Relaxed point defects in CaB2Ge2O8 (Pnma)

Each is one defect in a periodic cell, named by the atoms that it adds and removes. Nearby atoms may have rearranged, and its site needn't be the most stable one. Unless it was free, the lattice is the bulk crystal's, which may come from another functional.

O in place of one B atom (B15Ca8Ge16O65, charge -1), loosely relaxed in r2SCAN:
104
Lattice="-8.0977 -7.9656 0 8.0977 -7.9656 0 0 -7.9656 9.0074" pbc="T T T"
O -6.566 -7.962 0.488
O 1.568 -7.889 0.494
O 5.495 -6.005 0.52
O 1.551 -4.035 0.507
O 1.597 -11.882 0.613
Ca -5.076 -5.953 0.643
O -2.698 -6.017 0.631
Ca 3.089 -5.959 0.598
B -1.99 -12.661 0.698
B -2.026 -7.301 0.704
B 6.096 -7.312 0.722
B -2.178 -4.674 0.903
O -3.095 -11.693 1.113
O -3.013 -8.362 1.124
O 5.006 -8.259 1.096
O -0.361 -9.922 1.194
O -0.398 -2.052 1.309
O 4.824 -11.797 1.417
Ge 0.321 -16.421 1.665
O -0.95 -12.701 1.683
Ge 0.361 -8.393 1.674
O -0.946 -7.225 1.672
Ge 0.326 -3.606 1.706
O -0.959 -15.233 1.763
Ge 0.323 -11.463 1.797
O -1.016 -4.726 1.797
O 3.496 -9.925 2.749
Ge 4.352 -8.406 2.729
O -4.987 -7.404 2.717
O 3.071 -7.209 2.742
O 2.96 -12.881 2.838
O -5.002 -12.696 2.796
Ge -3.668 -11.569 2.774
Ge -3.596 -8.456 2.769
O -4.357 -9.997 3.105
Ge 4.135 -11.52 3.159
O 1.036 -16.541 3.28
O -7.12 -11.642 3.339
O 0.942 -8.257 3.333
O 0.571 -11.471 3.478
B 2.062 -15.583 3.676
O 1.328 -14.281 3.703
B 2.014 -7.282 3.744
B -6.081 -12.633 3.775
O -2.531 -15.978 3.93
Ca -0.961 -13.72 3.85
Ca -0.988 -5.966 3.861
O 1.396 -5.974 3.918
O -2.481 -11.923 4.011
O -2.444 -7.943 3.985
O 2.29 -13.329 4.084
O 5.629 -11.897 4.06
O 3.142 -11.248 4.897
O -1.347 -17.879 5.036
O 2.513 -16.034 4.992
O 2.498 -7.935 4.996
O -5.648 -11.996 5.059
Ca 1.06 -10.006 5.054
O -1.427 -9.921 5.125
Ca 0.993 -18.02 5.186
B -2.014 -16.59 5.176
B -2.051 -11.22 5.279
B 6.206 -11.249 5.263
B -2 -8.6 5.267
O -0.983 -15.554 5.571
O 7.35 -12.192 5.584
O -0.937 -7.613 5.657
O -1.058 -12.227 5.757
O 4.375 -13.846 5.874
O -3.671 -13.925 6
O -3.074 -16.687 6.183
Ge -4.386 -15.523 6.208
Ge 3.695 -15.439 6.174
Ge 3.842 -12.183 6.2
O -3.162 -11.135 6.226
Ge -4.419 -12.355 6.264
O -3.07 -8.604 6.253
O 5.328 -11.26 6.417
Ge -0.387 -15.466 7.232
O 1.019 -8.713 7.245
Ge -0.297 -20.344 7.289
O 0.932 -16.624 7.263
O 0.928 -11.23 7.294
Ge -0.292 -7.556 7.293
O 0.99 -19.16 7.354
Ge -0.458 -12.316 7.406
O 0.452 -21.912 7.571
O 0.307 -13.893 7.59
O 3.053 -15.555 7.808
O 3.09 -12.223 7.801
O -4.962 -15.664 7.874
O -4.973 -12.193 7.933
B -6.05 -16.623 8.274
B 2.007 -16.54 8.26
B 2.015 -11.285 8.27
B 2.031 -19.189 8.368
Ca -2.984 -17.924 8.388
O -1.622 -15.867 8.409
O -1.518 -19.963 8.481
Ca 4.972 -17.971 8.476
O -5.471 -17.943 8.486
O 2.618 -17.851 8.467
O 6.615 -15.962 8.506
O -1.705 -11.934 8.606

O in place of one B atom (B15Ca8Ge16O65, charge -3), loosely relaxed in r2SCAN:
104
Lattice="-8.0977 -7.9656 0 8.0977 -7.9656 0 0 -7.9656 9.0074" pbc="T T T"
O -2.491 -5.865 0.222
O 1.59 -3.981 0.405
O 1.49 -7.879 0.462
O 5.447 -6 0.547
O -6.505 -8.02 0.576
B -2.073 -7.196 0.632
Ca 3.083 -5.972 0.582
B -2.046 -12.647 0.656
O 1.675 -11.896 0.685
B 6.081 -7.299 0.735
B -2.069 -4.523 0.676
Ca -4.782 -5.901 0.79
O -3.123 -11.673 1.068
O 4.935 -11.634 1.147
O 5.031 -8.268 1.146
O -3.289 -7.96 1.102
O -0.391 -9.941 1.269
O -0.345 -1.982 1.394
O -0.969 -12.677 1.601
Ge 0.265 -8.35 1.642
Ge 0.368 -3.566 1.627
O -0.94 -15.178 1.735
O -1.057 -7.198 1.687
O -0.975 -4.676 1.655
Ge 0.36 -16.358 1.768
Ge 0.329 -11.488 1.782
Ge -3.701 -11.483 2.721
O 3.542 -10.075 2.721
O 2.797 -15.268 2.843
O -4.965 -12.702 2.798
O -4.459 -9.911 2.789
Ge 4.355 -8.528 2.759
Ge -3.815 -8.254 2.773
O 3.089 -7.289 2.762
O 4.483 -13.44 2.909
Ge 4.373 -11.688 3.02
O -7.077 -11.618 3.261
O 0.933 -8.319 3.269
O 0.779 -16.303 3.5
O 0.627 -11.713 3.451
B -6.106 -12.655 3.717
B 1.964 -7.309 3.697
O 1.357 -5.99 3.797
Ca -1.397 -5.845 3.785
O -2.503 -16.103 3.945
Ca -0.786 -13.707 3.854
O -2.471 -11.839 3.923
O 5.909 -11.332 3.874
O -2.514 -8.055 3.926
B 1.972 -15.574 3.987
O 3.144 -11.637 4.582
O 1.425 -14.367 4.671
O 2.708 -16.38 4.946
Ca 1.128 -10.116 4.94
O -5.728 -12.031 5.047
O 2.374 -7.951 4.996
O -1.411 -9.94 5.144
Ca 0.979 -18.068 5.217
B -2.064 -11.224 5.232
B -2.054 -8.624 5.248
B -2.066 -16.502 5.291
B 6.198 -11.079 5.257
O -1.283 -17.718 5.43
O 7.313 -12.115 5.552
O -0.978 -7.621 5.577
O -1.186 -15.358 5.687
O -1.077 -12.262 5.687
O 2.259 -14.013 5.816
O -3.774 -13.925 5.898
Ge 3.788 -12.428 6.013
O 4.743 -13.95 6.059
O -3.212 -16.641 6.211
Ge -4.522 -15.487 6.205
Ge 3.65 -15.398 6.169
Ge -4.471 -12.354 6.235
O 5.161 -11.258 6.23
O -3.192 -11.166 6.165
O -3.087 -8.624 6.248
O 1.054 -11.296 7.099
Ge -0.369 -20.351 7.242
O 0.949 -16.557 7.198
Ge -0.388 -7.561 7.23
Ge -0.433 -15.46 7.276
Ge -0.387 -12.294 7.303
O 0.905 -8.736 7.315
O 0.919 -19.176 7.438
O 0.366 -21.921 7.516
O 3.192 -12.199 7.719
O 0.164 -13.889 7.782
O -5.112 -15.554 7.857
O 3.129 -15.642 7.871
O -5.018 -12.218 7.905
B 2.099 -11.29 8.14
Ca -3.074 -18 8.246
B 2.003 -16.538 8.244
B -6.109 -16.597 8.284
O -1.633 -19.982 8.393
B 2.019 -19.218 8.389
O -5.453 -17.912 8.36
Ca 4.953 -17.851 8.394
O 2.569 -17.871 8.469
O -1.599 -16.018 8.494
O 6.549 -15.921 8.489
O -1.52 -11.676 8.498

O in place of one Ge atom (B16Ca8Ge15O65, charge +2), loosely relaxed in r2SCAN:
104
Lattice="-8.0977 -7.9656 0 8.0977 -7.9656 0 0 -7.9656 9.0074" pbc="T T T"
O -2.807 -5.863 0.266
O 5.593 -5.947 0.449
O 1.579 -11.763 0.517
O -6.6 -8.021 0.527
B -2.217 -4.596 0.505
O 1.534 -4.113 0.493
B -2.061 -7.052 0.604
Ca -5.21 -6.009 0.624
B -1.991 -12.568 0.689
B 6.096 -7.285 0.736
Ca 3.24 -5.9 0.656
O -3.133 -11.695 1.123
O 5.019 -11.568 1.092
O 4.921 -8.145 1.133
O 1.545 -8.806 1.158
O -2.885 -8.075 1.243
O -0.876 -6.432 1.522
O -0.415 -2.133 1.507
O -1.109 -4.957 1.607
Ge 0.307 -16.443 1.738
O -0.936 -12.593 1.695
Ge 0.373 -11.427 1.742
O 0.477 -8.554 1.727
Ge 0.365 -3.692 1.698
O -0.974 -15.237 1.771
O -0.464 -9.806 1.845
O 3.087 -12.709 2.731
O 2.908 -7.317 2.716
O 3.088 -15.219 2.79
O -5.017 -12.699 2.785
Ge -3.703 -11.517 2.787
Ge 4.393 -11.542 2.761
Ge 4.329 -8.37 2.792
Ge -3.632 -8.329 2.812
O -4.384 -9.911 2.944
O 3.657 -9.976 3.018
O 0.976 -16.314 3.36
O 0.982 -11.662 3.365
O 0.839 -3.911 3.362
O 0.732 -8.099 3.577
B 2.007 -15.289 3.763
Ca -0.996 -13.917 3.843
B -6.025 -12.668 3.841
B 2.028 -12.665 3.75
O 1.394 -13.974 3.886
O 5.65 -11.966 3.91
B 1.982 -7.328 3.851
O -2.555 -15.904 3.988
O -2.491 -11.92 3.986
O -2.447 -7.939 4.04
Ca -0.833 -6.087 4.022
O 1.595 -5.992 4.25
O -1.437 -17.92 4.978
O 2.488 -12.025 5.014
O -5.547 -11.818 4.96
O 2.571 -8.132 4.984
Ca 0.92 -17.983 5.068
O 2.445 -15.912 5.065
O -1.422 -9.956 5.124
Ca 0.979 -9.996 5.119
B -2.025 -16.605 5.201
B -2.027 -11.274 5.248
B 6.065 -11.273 5.168
B -2.01 -8.643 5.284
O -0.898 -15.655 5.588
O -0.94 -12.258 5.616
O 7.131 -12.251 5.621
O -0.965 -7.667 5.74
O -3.752 -13.967 5.869
O 4.496 -13.925 6.019
Ge -4.402 -15.557 6.237
Ge 3.718 -15.471 6.186
Ge -4.414 -12.38 6.201
Ge 3.716 -12.358 6.212
O 5.004 -11.184 6.163
O -3.009 -16.63 6.276
O -3.069 -11.258 6.272
O -3.111 -8.702 6.259
O 0.964 -19.217 7.212
Ge -0.36 -15.463 7.245
Ge -0.304 -12.367 7.242
Ge -0.394 -20.325 7.279
O 1.003 -11.212 7.277
O 1.018 -8.706 7.268
O 0.866 -16.727 7.413
Ge -0.308 -7.567 7.364
O 0.442 -13.934 7.525
O 0.32 -21.886 7.685
O 2.974 -15.642 7.834
O -5.078 -12.356 7.841
B 2.147 -16.776 7.873
O -4.955 -15.713 7.918
O 3.124 -12.253 7.87
B 2.022 -19.291 8.189
O 2.732 -17.97 8.177
Ca 5.133 -17.873 8.341
B -6.065 -16.66 8.31
B 2.047 -11.308 8.277
Ca -3.073 -17.847 8.397
O -1.546 -19.779 8.489
O -5.48 -17.971 8.543
O -1.494 -15.809 8.531
O -1.495 -11.879 8.461
O 6.594 -16.017 8.56

O in place of one Ge atom (B16Ca8Ge15O65, charge -2), loosely relaxed in r2SCAN:
104
Lattice="-8.0977 -7.9656 0 8.0977 -7.9656 0 0 -7.9656 9.0074" pbc="T T T"
O -2.614 -5.945 0.278
O 1.647 -11.98 0.483
O 1.492 -8.18 0.465
O -6.645 -7.972 0.476
O 1.592 -3.95 0.525
Ca -5.021 -6.085 0.617
Ca 3.068 -6.022 0.646
O 5.51 -5.926 0.569
B -1.973 -4.713 0.649
B -1.979 -12.566 0.71
B -2.322 -7.337 0.67
O -3.574 -8.144 0.764
B 6.038 -7.267 0.817
O 5.087 -11.687 1.135
O -3.015 -11.591 1.137
O 4.913 -8.158 1.229
O -0.035 -9.777 1.323
O 1.343 -9.145 1.452
O -0.428 -2.042 1.503
O -0.888 -4.896 1.644
Ge 0.31 -16.382 1.73
O -0.892 -12.599 1.685
Ge 0.455 -11.465 1.664
Ge 0.34 -3.622 1.717
O -0.995 -15.199 1.821
O -1.908 -7.416 2.078
Ge -3.483 -8.199 2.651
O 2.869 -7.24 2.702
O 3.116 -15.191 2.778
O 3.121 -12.684 2.764
O -4.95 -12.641 2.766
Ge -3.65 -11.452 2.782
Ge 4.442 -11.537 2.767
O -4.219 -9.824 2.935
Ge 4.243 -8.313 2.884
O 3.684 -9.975 3.017
O 0.987 -16.265 3.347
O 1.011 -11.617 3.332
O -7.103 -11.648 3.352
B 2.066 -15.264 3.748
O 0.679 -7.929 3.687
B 2.046 -12.633 3.753
B -5.976 -12.549 3.819
B 1.861 -7.246 3.841
Ca -0.857 -6.273 3.827
Ca -0.972 -13.93 3.884
O 1.409 -13.941 3.872
O 5.692 -11.92 3.924
O -2.563 -15.907 4.038
O -2.458 -11.951 3.988
O 1.616 -5.843 4.247
O -2.898 -7.936 4.355
O 2.675 -8.106 4.9
O 2.499 -12.014 5.026
O -5.431 -11.714 4.952
O -1.473 -9.922 5.05
Ca 0.925 -9.793 4.967
O -1.414 -17.89 5.061
Ca 0.989 -17.901 5.12
O 2.426 -15.88 5.055
B -1.981 -11.274 5.231
B 6.101 -11.273 5.185
B -2.035 -16.584 5.274
B -2.148 -8.664 5.373
O -0.863 -12.225 5.6
O 7.168 -12.24 5.603
O -0.985 -15.598 5.699
O -3.687 -13.946 5.847
O -1.128 -7.642 5.778
O 4.465 -13.956 6.123
Ge 3.737 -15.561 6.174
Ge -4.403 -15.519 6.193
Ge -4.345 -12.354 6.184
Ge 3.712 -12.382 6.233
O 5.019 -11.218 6.164
O -3.056 -16.645 6.327
O -2.967 -11.289 6.291
O -3.119 -8.811 6.474
O 1.027 -19.272 7.225
O 0.909 -16.748 7.238
O 1.039 -11.258 7.245
Ge -0.353 -20.344 7.253
Ge -0.293 -12.382 7.262
O 0.868 -8.746 7.252
Ge -0.39 -15.568 7.382
Ge -0.424 -7.569 7.366
O 0.361 -13.983 7.614
O 0.296 -21.925 7.651
O 2.979 -15.621 7.817
O -5.194 -15.536 7.754
O -4.96 -12.329 7.83
O 3.173 -12.186 7.909
B 2.088 -19.316 8.224
B 2.035 -16.703 8.169
B -6.146 -16.594 8.226
O 2.695 -17.982 8.311
B 2.053 -11.252 8.274
O -1.548 -19.867 8.449
O -5.49 -17.875 8.413
Ca -3.119 -17.946 8.35
Ca 5.085 -17.945 8.476
O -1.442 -11.887 8.497
O -1.51 -16.029 8.643
O 6.537 -15.98 8.63

O in place of one Ge atom (B16Ca8Ge15O65, charge -4), loosely relaxed in r2SCAN:
104
Lattice="-8.0977 -7.9656 0 8.0977 -7.9656 0 0 -7.9656 9.0074" pbc="T T T"
O 1.255 -7.832 0.113
O -2.582 -5.832 0.155
O 5.622 -6.126 0.355
O -6.546 -8.005 0.457
O 1.638 -3.881 0.492
O 1.417 -11.815 0.592
B -2.29 -7.221 0.589
Ca -4.953 -6.092 0.649
Ca 3.023 -5.991 0.6
B -1.937 -4.629 0.598
B -2.081 -12.739 0.677
O -3.554 -8.023 0.67
B 6.159 -7.391 0.771
O -3.325 -12.039 1.02
O 5.137 -11.617 1.139
O 5.086 -8.292 1.274
O -0.845 -4.861 1.576
O -0.362 -2.034 1.575
Ge 0.422 -16.399 1.724
Ge 0.4 -3.614 1.715
O -0.885 -15.223 1.788
O -1.082 -12.693 1.757
Ge 0.165 -11.442 1.775
O -0.614 -9.811 1.834
O -2.086 -9.959 1.919
O -1.898 -7.222 1.982
Ge -3.314 -8.337 2.524
O 3.121 -12.603 2.684
Ge -3.592 -11.42 2.682
O -4.368 -9.843 2.736
O 3.025 -7.238 2.672
Ge 4.487 -11.504 2.77
O -4.796 -7.225 2.768
O -4.947 -12.595 2.863
Ge 4.387 -8.318 2.922
O 3.745 -9.95 3.083
O 1.126 -16.254 3.321
O -7.13 -11.688 3.374
O 0.936 -11.682 3.359
O 0.836 -8.015 3.526
B 2.249 -15.268 3.708
B 2.069 -12.62 3.703
Ca -0.76 -6.371 3.72
B 1.968 -7.273 3.771
O 1.535 -13.959 3.856
B -5.972 -12.564 3.853
O 5.725 -11.901 3.938
Ca -0.876 -14.021 3.992
O -2.528 -11.938 4.007
O -2.459 -15.849 4.116
O -2.678 -8.081 4.21
O 1.622 -5.902 4.197
Ca 0.995 -9.787 4.919
O 2.76 -8.092 4.885
O 2.608 -15.901 4.998
O 2.559 -11.957 4.951
O -1.353 -17.888 5.11
Ca 1.023 -17.853 5.094
O -5.564 -11.77 5.077
O -1.387 -10 5.122
B -2.023 -11.308 5.235
B 6.145 -11.261 5.214
B -2.036 -8.712 5.311
B -1.894 -16.548 5.419
O -0.965 -12.303 5.618
O 7.181 -12.255 5.647
O -0.992 -7.676 5.713
O -0.867 -15.627 5.871
O -3.709 -13.882 5.931
O 4.527 -13.926 5.975
Ge -4.321 -15.504 6.192
Ge 3.83 -15.533 6.185
Ge 3.749 -12.368 6.171
O 5.055 -11.204 6.187
Ge -4.432 -12.328 6.299
O -3.045 -11.255 6.301
O -3.003 -16.637 6.375
O -3.002 -8.763 6.415
O 1.188 -16.691 7.028
Ge -0.292 -12.333 7.239
O 1.028 -11.183 7.198
O 0.968 -8.703 7.198
Ge -0.355 -20.318 7.304
O 0.95 -19.151 7.323
Ge -0.358 -7.578 7.338
O 0.471 -13.862 7.506
O 0.292 -21.911 7.681
Ge -0.048 -15.565 7.666
O -5.164 -15.482 7.725
O 3.112 -12.24 7.806
O 3.249 -15.646 7.863
O -5.054 -12.221 7.96
B -6.056 -16.576 8.178
B 2.059 -16.549 8.205
B 2.079 -11.228 8.197
O -5.396 -17.871 8.314
B 1.974 -19.168 8.369
O -1.547 -19.878 8.53
Ca -3 -17.905 8.489
O 2.628 -17.885 8.547
Ca 5.013 -17.899 8.453
O -1.406 -11.769 8.479
O 6.693 -16.146 8.619
O -1.487 -15.955 8.609

O in place of one Ge atom (B16Ca8Ge15O65, charge +1, atomic moments summing to 0.9 μB), loosely relaxed in r2SCAN:
104
Lattice="-8.0977 -7.9656 0 8.0977 -7.9656 0 0 -7.9656 9.0074" pbc="T T T"
O -2.862 -5.824 0.358
O 1.632 -11.851 0.486
O 5.547 -5.947 0.543
B -2.243 -4.562 0.527
O 1.524 -4.118 0.507
O -6.584 -8.035 0.553
B -2.096 -7.02 0.61
Ca -5.24 -6.001 0.632
B -1.999 -12.563 0.706
Ca 3.176 -5.984 0.675
O 1.813 -8.82 0.766
B 6.075 -7.286 0.771
O -3.11 -11.648 1.14
O 5.034 -11.504 1.109
O -0.323 -9.785 1.227
O 0.535 -8.567 1.249
O 4.934 -8.175 1.178
O -2.872 -8.068 1.263
O -0.856 -6.404 1.496
O -0.409 -2.124 1.519
O -1.117 -4.936 1.615
O -0.905 -12.552 1.672
Ge 0.421 -11.381 1.664
Ge 0.369 -3.682 1.722
Ge 0.31 -16.44 1.761
O -0.964 -15.23 1.775
O 3.09 -12.692 2.747
O 3.081 -15.202 2.829
O -5.033 -12.669 2.777
Ge -3.71 -11.5 2.793
Ge 4.392 -11.522 2.772
Ge 4.324 -8.38 2.833
Ge -3.633 -8.3 2.829
O 2.942 -7.282 2.791
O -4.376 -9.886 2.955
O 3.655 -9.977 3.103
O 0.988 -11.585 3.316
O 0.972 -16.304 3.38
O 0.826 -3.904 3.391
O 0.767 -8.043 3.592
B 2.006 -12.629 3.736
B 1.987 -15.263 3.791
Ca -1.005 -13.922 3.84
O 1.362 -13.94 3.859
B -6.02 -12.637 3.859
O 5.662 -11.974 3.895
B 1.999 -7.298 3.906
O -2.519 -15.937 4
O -2.496 -11.927 3.984
O -2.423 -7.926 4.03
Ca -0.797 -6.102 3.999
O 1.626 -5.952 4.314
O -5.506 -11.772 4.948
O -1.416 -17.958 5.024
O 2.448 -12.021 5.019
O 2.583 -8.111 5.041
O 2.386 -15.871 5.109
Ca 0.988 -9.971 5.1
O -1.427 -9.943 5.107
Ca 0.96 -17.91 5.191
B -2.001 -16.633 5.223
B -2.016 -11.266 5.24
B 6.06 -11.31 5.174
B -2.023 -8.624 5.281
O -0.882 -15.678 5.61
O 7.085 -12.323 5.633
O -0.917 -12.241 5.601
O -3.704 -13.975 5.844
O -0.967 -7.666 5.754
O 4.417 -13.975 6.057
O 4.969 -11.213 6.138
Ge -4.389 -12.391 6.176
Ge 3.681 -12.389 6.217
O -3.133 -8.695 6.239
O -3 -16.657 6.286
Ge -4.369 -15.553 6.266
Ge 3.628 -15.521 6.302
O -3.049 -11.268 6.265
O 0.947 -19.276 7.203
Ge -0.314 -12.368 7.245
Ge -0.409 -20.366 7.279
Ge -0.346 -15.485 7.279
O 0.988 -11.21 7.294
O 1.014 -8.712 7.298
O 0.847 -16.751 7.449
Ge -0.32 -7.584 7.385
O 0.445 -13.932 7.51
O 0.313 -21.912 7.722
O -5.084 -12.447 7.788
O -4.943 -15.719 7.941
O 3.098 -12.275 7.878
O 2.968 -15.682 7.956
B 2.053 -19.346 8.148
O 2.75 -18.059 8.058
B 2.038 -16.823 8.241
Ca 5.074 -17.853 8.321
B -6.057 -16.669 8.328
B 2.042 -11.318 8.287
Ca -3.036 -17.843 8.416
O -1.528 -11.899 8.448
O -1.605 -19.845 8.452
O -5.472 -17.983 8.548
O -1.612 -15.701 8.463
O 6.558 -15.998 8.567

O in place of one Ge atom (B16Ca8Ge15O65, charge -1, atomic moments summing to 0.9 μB), loosely relaxed in r2SCAN:
104
Lattice="-8.0977 -7.9656 0 8.0977 -7.9656 0 0 -7.9656 9.0074" pbc="T T T"
O -2.625 -5.944 0.274
O 1.633 -11.989 0.501
O 1.46 -8.109 0.511
O -6.618 -7.985 0.497
O 1.572 -3.96 0.519
O -2.571 -13.885 0.552
Ca -5.024 -6.092 0.621
Ca 3.104 -5.97 0.639
B -1.991 -4.71 0.641
B -1.984 -12.553 0.71
B -2.328 -7.334 0.667
O -3.573 -8.15 0.773
B 6.076 -7.251 0.773
O 5.079 -11.679 1.136
O -3.049 -11.606 1.128
O 4.95 -8.166 1.182
O -0.022 -9.759 1.32
O 1.263 -9.024 1.543
O -0.432 -2.029 1.504
O -0.904 -4.889 1.636
Ge 0.323 -16.38 1.74
O -0.911 -12.57 1.708
Ge 0.456 -11.469 1.685
Ge 0.322 -3.614 1.706
O -0.975 -15.188 1.793
O -1.884 -7.405 2.065
Ge -3.472 -8.214 2.648
O 2.943 -7.272 2.737
O 3.125 -15.2 2.799
O 3.121 -12.682 2.775
O -4.979 -12.638 2.767
Ge -3.666 -11.457 2.778
Ge 4.447 -11.543 2.772
Ge 4.335 -8.35 2.833
O -4.213 -9.827 2.977
O 3.714 -9.974 3.05
O -7.135 -11.648 3.347
O 1.016 -11.608 3.349
O 0.985 -16.254 3.364
O 0.732 -8.013 3.509
B 2.078 -15.266 3.769
B -6.023 -12.559 3.798
B 2.055 -12.635 3.769
B 1.951 -7.248 3.815
Ca -0.955 -6.164 3.8
Ca -0.96 -13.938 3.885
O 1.424 -13.939 3.906
O 5.684 -11.964 3.939
O -2.542 -15.887 4.026
O -2.487 -11.984 3.984
O 1.538 -5.892 4.143
O -2.855 -7.915 4.337
O -1.432 -17.898 5.044
O 2.508 -11.999 5.037
O -5.506 -11.778 4.97
O -1.477 -9.943 5.006
O 2.517 -8.059 4.962
Ca 0.977 -17.898 5.126
O 2.442 -15.895 5.078
Ca 0.922 -9.943 5.095
B -2.007 -11.284 5.208
B 6.1 -11.282 5.193
B -2.045 -16.591 5.265
B -2.107 -8.661 5.328
O -0.874 -12.219 5.599
O 7.181 -12.233 5.61
O -0.997 -15.617 5.716
O -0.993 -7.688 5.683
O -3.73 -13.949 5.824
O 4.489 -13.957 6.131
Ge 3.757 -15.558 6.191
Ge -4.439 -15.512 6.189
Ge -4.376 -12.359 6.188
Ge 3.718 -12.395 6.242
O 5.027 -11.231 6.178
O -3.109 -16.657 6.273
O -3.006 -11.278 6.258
O -3.046 -8.762 6.466
O 1.027 -11.269 7.241
Ge -0.341 -20.331 7.264
O 1.031 -19.247 7.25
O 0.923 -16.733 7.274
Ge -0.309 -12.397 7.264
O 0.874 -8.761 7.281
Ge -0.388 -7.55 7.325
Ge -0.394 -15.57 7.39
O 0.334 -21.912 7.613
O 0.358 -13.987 7.614
O -5.186 -15.553 7.767
O 3.002 -15.63 7.842
O -4.953 -12.297 7.846
O 3.158 -12.204 7.907
B 2.042 -16.69 8.197
B -6.137 -16.607 8.249
B 2.085 -19.302 8.253
B 2.046 -11.262 8.276
O 2.679 -17.964 8.394
O -5.489 -17.894 8.416
Ca -3.127 -17.935 8.35
O -1.526 -19.845 8.465
Ca 5.092 -17.947 8.455
O -1.459 -11.889 8.487
O -1.529 -16.033 8.633
O 6.562 -15.946 8.581

O in place of one Ge atom (B16Ca8Ge15O65, charge -3, atomic moments summing to 0.9 μB), loosely relaxed in r2SCAN:
104
Lattice="-8.0977 -7.9656 0 8.0977 -7.9656 0 0 -7.9656 9.0074" pbc="T T T"
O -2.643 -5.844 0.281
O 1.412 -11.863 0.461
O -6.595 -7.997 0.465
O 5.519 -6.151 0.477
O 1.655 -3.926 0.536
O 1.657 -8.214 0.57
Ca -5.075 -6.059 0.628
B -2.005 -12.785 0.675
B -2.308 -7.214 0.68
Ca 3.155 -5.897 0.676
B -1.961 -4.64 0.656
O -3.532 -8.058 0.757
B 6.075 -7.438 0.805
O -3.179 -11.931 1.081
O 5.12 -11.602 1.151
O 4.975 -8.343 1.247
O -1.052 -10.084 1.401
O 1.372 -9.2 1.438
O -0.363 -2.066 1.522
O -0.938 -12.799 1.631
Ge 0.127 -11.316 1.604
O -0.862 -4.865 1.628
Ge 0.371 -16.412 1.726
Ge 0.399 -3.635 1.735
O -0.989 -15.31 1.834
O -1.91 -7.264 2.094
Ge -3.415 -8.174 2.632
O 3.05 -12.618 2.659
Ge -3.583 -11.466 2.739
O 2.97 -7.173 2.738
O 3.181 -15.16 2.81
O -4.953 -12.58 2.84
Ge 4.406 -11.514 2.755
O -4.138 -9.827 2.758
Ge 4.272 -8.334 2.897
O 3.653 -9.967 3.102
O 0.884 -11.603 3.238
O 1.066 -16.282 3.333
O -7.117 -11.657 3.399
B 1.962 -12.578 3.642
B 2.098 -15.24 3.738
O 0.747 -7.859 3.686
Ca -0.95 -13.892 3.811
O 1.4 -13.925 3.805
B -5.953 -12.505 3.886
O 5.655 -11.931 3.905
B 1.935 -7.197 3.875
Ca -0.818 -6.233 3.853
O -2.437 -11.93 3.996
O -2.552 -15.905 4.071
O -2.856 -7.993 4.34
O 1.687 -5.816 4.333
O 2.453 -11.961 4.934
Ca 0.956 -9.779 4.859
O 2.735 -8.094 4.918
O -1.402 -17.913 5.049
O -5.445 -11.657 5.014
O 2.416 -15.832 5.079
O -1.451 -9.937 5.136
Ca 0.977 -17.853 5.162
B 6.075 -11.289 5.171
B -1.992 -16.592 5.286
B -1.986 -11.281 5.264
B -2.134 -8.67 5.392
O 7.116 -12.291 5.588
O -0.889 -12.248 5.626
O -0.899 -15.625 5.672
O -1.114 -7.647 5.792
O -3.682 -13.918 5.899
O 4.426 -13.921 6.027
O 4.987 -11.189 6.127
Ge -4.333 -15.53 6.217
Ge 3.727 -15.524 6.203
Ge 3.669 -12.341 6.156
Ge -4.392 -12.349 6.251
O -2.999 -11.291 6.316
O -2.963 -16.625 6.385
O 4.972 -16.739 6.486
Ge -0.379 -20.398 7.236
O 0.936 -19.238 7.187
O 0.964 -8.745 7.211
O 0.909 -16.702 7.323
Ge -0.273 -12.337 7.272
O 1.044 -11.203 7.259
Ge -0.366 -15.495 7.372
Ge -0.366 -7.622 7.365
O 0.331 -21.96 7.621
O 0.418 -13.927 7.585
O -5.14 -15.525 7.767
O 3.128 -12.229 7.834
O 3.003 -15.596 7.853
O -5.079 -12.341 7.876
B 1.966 -19.281 8.241
B 2.065 -16.684 8.205
B -6.061 -16.607 8.206
O 2.675 -17.987 8.259
B 2.1 -11.235 8.252
O -1.645 -20.06 8.395
Ca 5.06 -17.963 8.446
O -5.396 -17.883 8.392
O -1.425 -11.833 8.498
Ca -2.839 -17.949 8.616
O 6.642 -16.143 8.637
O -1.447 -15.874 8.675
